Relaxed structures: Fm-3m CaS(100) on P4/nmm BaHfN2(001)

1 cell of CaS(100) on 1 of BaHfN2(001), with [01-1] along [100]; the film is strained by +2.6% and +2.6% in the plane and −0.7% along its normal. The learned potential PET-MAD placed the film on the substrate, for up to three pairs of terminations. DFT then relaxed up to 6 Å on each side of the interface, with the rest of the substrate held and the rest of the film rigid, and the same atoms of each slab alone.

The interface (6 Ba, 7 Ca, 6 Hf, 12 N and 7 S atoms), relaxed in r2SCAN+rVV10:
38
Lattice="4.1228 0 0 0 4.1228 0 0 0 56" pbc="T T F"
Ba 0.004 2.057 6.867
N 2.055 4.116 7.216
Hf 2.061 4.12 9.18
N 2.062 2.059 9.902
N 0 4.122 9.9
Hf 0.001 2.061 10.612
N 0 2.061 12.591
Ba 2.061 0 12.808
Ba 0 2.061 15.34
N 2.061 0 15.557
Hf 2.061 0 17.537
N 0 0 18.252
N 2.061 2.061 18.252
Hf 0 2.061 18.966
N 0 2.061 20.946
Ba 2.061 0 21.164
Ba 0 2.061 23.695
N 2.061 0 23.913
Hf 2.061 0.001 25.886
N 0 0.001 26.612
N 2.061 2.063 26.612
Hf 0 2.063 27.333
N 4.122 2.064 29.307
Ba 2.062 0 29.365
Ca 0 2.063 32.097
S 2.062 0.003 32.29
Ca 2.062 0.003 35.05
S 0.001 2.065 34.996
S 2.063 0.004 37.836
Ca 0.001 2.065 37.836
Ca 2.063 0.004 40.657
S 0.001 2.065 40.657
S 2.063 0.004 43.479
Ca 0.001 2.065 43.479
Ca 2.066 0.004 46.315
S 0 2.064 46.28
Ca 0.004 2.062 49.044
S 2.065 0.002 49.128

The strained slab of Fm-3m CaS(100) alone (7 Ca and 7 S atoms), relaxed in r2SCAN+rVV10:
14
Lattice="4.1228 0 0 0 4.1228 0 0 0 30.24" pbc="T T F"
S 2.066 0.003 6.65
Ca 0.004 2.063 6.734
Ca 2.065 0.002 9.465
S 0.002 2.066 9.495
S 2.064 0.005 12.299
Ca 0.003 2.067 12.299
Ca 2.064 0.005 15.12
S 0.003 2.067 15.12
S 2.064 0.005 17.941
Ca 0.003 2.067 17.941
S 0.002 2.066 20.743
Ca 2.067 0.006 20.777
Ca 0.006 2.064 23.507
S 2.066 0.004 23.591
